Relaxed surfaces of VMo4GeB2 (I4/mcm)

Miller indices refer to the conventional cell with roughly a = 6.0 Å, c = 11.2 Å. A slab's termination, or an adsorbate's site, needn't be the most stable one. Unless it was free, the lattice is the bulk crystal's, which may come from another functional.

A (001) slab (8 B, 4 Ge, 16 Mo and 4 V atoms), relaxed in r2SCAN with the first 16 atoms held:
32
Lattice="5.9861 0 0 0 5.9861 0 0 0 24.4418" pbc="T T F"
V 0 0 10.078
B 2.259 0.735 10.078
B 5.252 2.259 10.078
V 2.993 2.993 10.078
B 0.735 3.728 10.078
B 3.728 5.252 10.078
Mo 3.986 0.993 11.577
Mo 0.993 2 11.577
Mo 4.993 3.986 11.577
Mo 2 4.993 11.577
Ge 0 0 12.865
Ge 2.993 2.993 12.865
Mo 2 0.993 14.154
Mo 4.993 2 14.154
Mo 0.993 3.986 14.154
Mo 3.986 4.993 14.154
Ge 0 0 7.279
Ge 2.993 2.993 7.279
Mo 4.046 1.053 8.619
Mo 1.053 1.94 8.619
Mo 4.933 4.046 8.619
Mo 1.94 4.933 8.619
V 0 0 15.719
B 3.704 0.711 15.669
B 0.711 2.282 15.669
V 2.993 2.993 15.719
B 5.275 3.704 15.669
B 2.282 5.275 15.669
Mo 1.947 1.046 17.055
Mo 4.94 1.947 17.055
Mo 1.046 4.039 17.055
Mo 4.039 4.94 17.055

A (001) slab (16 B, 8 Ge, 32 Mo and 8 V atoms), relaxed in r2SCAN:
64
Lattice="8.4656 0 0 0 8.4656 0 0 0 25.7303" pbc="T T F"
Ge 0 0 7.28
Ge 4.233 0 7.28
Mo 2.116 0.629 8.581
Mo 4.839 2.136 8.646
Mo 7.86 2.136 8.646
Mo 0.606 6.33 8.646
Mo 3.627 6.33 8.646
Mo 6.349 7.836 8.581
Mo 2.116 3.599 8.689
Mo 6.349 4.867 8.689
B 6.349 1.142 10.007
B 2.116 7.324 10.007
V 0 0 10.051
V 4.233 0 10.051
B 1.122 2.124 10.056
B 3.111 2.124 10.056
B 6.349 3.119 10.072
V 0 4.233 10.068
V 4.233 4.233 10.068
B 2.116 5.346 10.072
B 5.354 6.342 10.056
B 7.344 6.342 10.056
Mo 2.116 0.698 11.571
Mo 4.95 2.119 11.589
Mo 7.748 2.119 11.589
Mo 2.116 3.507 11.606
Mo 6.349 4.959 11.606
Mo 0.717 6.346 11.589
Mo 3.515 6.346 11.589
Mo 6.349 7.768 11.571
Ge 0 0 12.859
Ge 4.233 0 12.859
Ge 0 4.233 12.872
Ge 4.233 4.233 12.872
Mo 6.349 0.726 14.124
Mo 0.717 2.113 14.141
Mo 3.515 2.113 14.141
Mo 4.95 6.352 14.141
Mo 7.748 6.352 14.141
Mo 2.116 7.74 14.124
Mo 6.349 3.535 14.16
Mo 2.116 4.931 14.16
V 0 0 15.663
V 4.233 0 15.663
B 2.116 1.113 15.658
B 5.354 2.109 15.675
B 7.344 2.109 15.675
B 2.116 3.091 15.723
V 0 4.233 15.679
V 4.233 4.233 15.679
B 6.349 5.375 15.723
B 1.122 6.357 15.675
B 3.111 6.357 15.675
B 6.349 7.352 15.658
Mo 6.349 0.634 17.041
Mo 2.116 7.832 17.041
Mo 0.606 2.097 17.084
Mo 3.627 2.097 17.084
Mo 6.349 3.604 17.15
Mo 2.116 4.862 17.15
Mo 4.839 6.369 17.084
Mo 7.86 6.369 17.084
Ge 0 4.233 18.45
Ge 4.233 4.233 18.45

A (112) slab (16 B, 8 Ge, 32 Mo and 8 V atoms), relaxed in r2SCAN with the first 26 atoms held:
64
Lattice="6.9999 0 0 0 8.4656 0 0 0 27.6254" pbc="T T F"
Mo 3.505 2.116 11.34
Mo 6.407 0.712 11.78
Mo 6.407 3.521 11.78
B 1.229 2.116 11.859
Mo 2.644 6.349 12.474
Ge 4.101 0 12.686
Ge 4.101 4.233 12.686
B 0.601 5.31 12.686
B 0.601 7.388 12.686
Mo 5.558 6.349 12.898
B 6.973 2.116 13.514
Mo 1.795 0.712 13.593
Mo 1.795 3.521 13.593
Mo 4.697 2.116 14.033
V 6.321 0 14.372
V 6.321 4.233 14.372
Mo 0.946 6.349 14.711
Mo 3.847 4.945 15.151
B 5.67 6.349 15.23
Mo 3.847 7.754 15.151
Mo 0.085 2.116 15.846
Ge 1.541 0 16.058
B 5.041 1.078 16.058
B 5.041 3.155 16.058
Ge 1.541 4.233 16.058
Mo 2.998 2.116 16.27
Mo 2.785 2.116 7.517
V 4.351 0.095 7.789
V 4.351 4.138 7.789
B 3.837 6.349 8.176
Mo 6.033 6.349 8.22
Mo 2.068 4.96 8.518
Mo 2.068 7.738 8.518
Ge 6.713 0.187 8.852
Ge 6.713 4.046 8.852
Mo 5.143 2.116 9.295
B 3.147 0.996 9.42
B 3.147 3.236 9.42
Mo 1.163 2.116 9.613
Mo 4.457 4.983 10.218
B 2.549 6.349 10.194
Mo 4.457 7.715 10.218
Mo 0.181 6.349 10.606
V 1.872 4.267 11.021
V 1.872 8.431 11.021
B 4.428 6.349 16.842
Mo 6.24 4.928 16.995
Mo 6.24 7.771 16.995
Mo 2.092 6.349 17.342
V 3.771 4.237 17.741
V 3.771 8.461 17.741
Mo 5.386 2.116 18.132
B 3.113 2.116 18.535
Mo 1.27 0.63 18.573
Mo 1.27 3.602 18.573
Mo 4.539 6.349 19.056
Mo 0.437 6.349 19.274
B 2.506 5.435 19.444
B 2.506 7.263 19.444
Ge 5.985 0.023 19.654
Ge 5.985 4.21 19.654
B 2.005 2.116 20.008
Mo 3.548 0.598 20.104
Mo 3.548 3.635 20.104

A (110) slab (12 B, 6 Ge, 24 Mo and 6 V atoms), relaxed in r2SCAN with the first 16 atoms held:
48
Lattice="6.9999 0 0 -1.8808 6.7425 0 0 0 26.5665" pbc="T T F"
V 0 0 11.523
Ge 4.78 1.686 11.523
V 2.56 3.371 11.523
Ge 0.339 5.057 11.523
Mo 2.474 0.779 12.235
Mo 0.086 2.592 12.235
B 3.839 5.057 12.6
Mo 5.375 0.339 13.639
B 0.652 0.858 13.639
B 1.908 2.513 13.639
Mo 4.184 3.032 13.639
Mo 1.796 4.845 13.639
Mo -1.117 5.269 13.639
B 3.839 5.057 14.678
Mo 2.474 0.779 15.044
Mo 0.086 2.592 15.044
Ge 4.78 1.686 7.136
Ge 0.339 5.057 7.136
V 2.563 3.376 7.434
V 5.115 6.738 7.434
Mo 5.061 4.129 8.099
Mo 2.617 5.985 8.099
B 1.28 1.686 8.535
Mo 6.22 1.455 9.362
Mo 3.34 1.916 9.362
Mo 0.948 3.732 9.362
B 3.216 4.235 9.418
B 4.463 5.878 9.418
Mo -0.27 6.382 9.362
B 1.28 1.686 10.43
Mo 5.04 4.146 10.788
Mo 2.639 5.968 10.788
Ge 4.78 1.686 15.754
V 2.566 3.38 15.771
Ge 0.339 5.057 15.754
V 5.112 6.734 15.771
Mo 5.035 4.149 16.479
Mo 2.643 5.965 16.479
B 1.28 1.686 16.773
Mo 6.21 1.452 17.882
Mo 3.349 1.919 17.882
Mo 0.949 3.742 17.882
Mo -0.27 6.372 17.882
B 3.272 4.31 18.052
B 4.407 5.804 18.052
B 1.28 1.686 18.575
Mo 5.409 3.865 18.879
Mo 2.27 6.249 18.879

A (105) slab (20 B, 10 Ge, 40 Mo and 10 V atoms), relaxed in r2SCAN with the first 33 atoms held:
80
Lattice="5.9861 0 0 -2.993 15.97 0 0 0 26.1001" pbc="T T F"
Ge 0 10.475 10.96
Mo -0.993 6.29 11.144
B 5.252 1.776 11.226
V 2.993 1.088 11.483
Mo 2 5.347 11.496
Mo 0.993 12.799 11.47
B 0.735 0.4 11.739
Mo -2 11.856 11.821
Ge 2.993 7.67 12.005
Mo 3.986 3.485 12.189
B 0.735 14.941 12.271
Mo 0.993 2.542 12.541
Mo 2 9.994 12.514
V 2.993 14.253 12.528
B -0.735 13.565 12.784
Mo -0.993 9.051 12.866
Ge 0 4.866 13.05
Mo 4.993 0.681 13.234
B 2.259 12.137 13.316
Mo 0.993 7.19 13.559
V 0 11.448 13.572
Mo -0.993 15.707 13.586
B 3.728 10.76 13.829
Mo 3.986 6.246 13.911
Ge 2.993 2.061 14.095
Mo 0.993 13.846 14.279
B 0.735 9.332 14.361
Mo 2 4.385 14.604
V 2.993 8.644 14.617
Mo -2 12.902 14.631
B -0.735 7.955 14.874
Mo 4.993 3.441 14.956
Ge 2.993 15.226 15.14
Mo 4.068 7.868 7.475
Mo 1.087 7.145 7.748
Ge 0.013 2.943 7.803
B 3.76 9.968 8.137
Mo 4.896 5.195 8.424
B 2.297 8.925 8.414
V -0.021 9.389 8.419
Mo 1.962 4.418 8.703
Ge 2.983 0.089 8.859
B -0.677 7.31 9.175
Mo -1.234 11.69 9.162
Mo 4.069 2.373 9.42
V 2.983 6.718 9.402
B 0.695 6.013 9.623
Mo 2.179 10.879 9.563
Mo 1.048 1.562 9.745
Ge 2.889 13.371 9.705
B 3.69 4.531 10.173
Mo 3.992 9.048 10.171
V 0.008 3.903 10.407
Mo 0.994 8.16 10.472
Mo 1.943 15.604 10.484
B 2.295 3.23 10.619
Mo -1.073 14.683 10.78
Mo 1.929 11.02 15.325
B 2.291 6.519 15.457
Mo 1 1.578 15.64
Mo -1.051 10.097 15.621
V 0.01 5.834 15.701
Mo 4.002 0.7 15.937
B 3.695 5.181 15.911
Mo 1.03 8.166 16.308
Ge -0.103 12.333 16.393
B 0.712 3.721 16.456
Mo -0.808 14.832 16.534
V 2.987 3.06 16.722
Mo 4.063 7.309 16.652
B 5.303 2.444 16.933
Mo 1.748 14.026 16.94
Ge 2.988 9.604 17.231
Mo 1.955 5.335 17.35
Mo 4.932 4.55 17.639
V -0.017 0.361 17.691
B 2.296 0.816 17.685
B 0.767 15.755 17.974
Mo 1.077 2.599 18.357
Mo 4.054 1.894 18.63
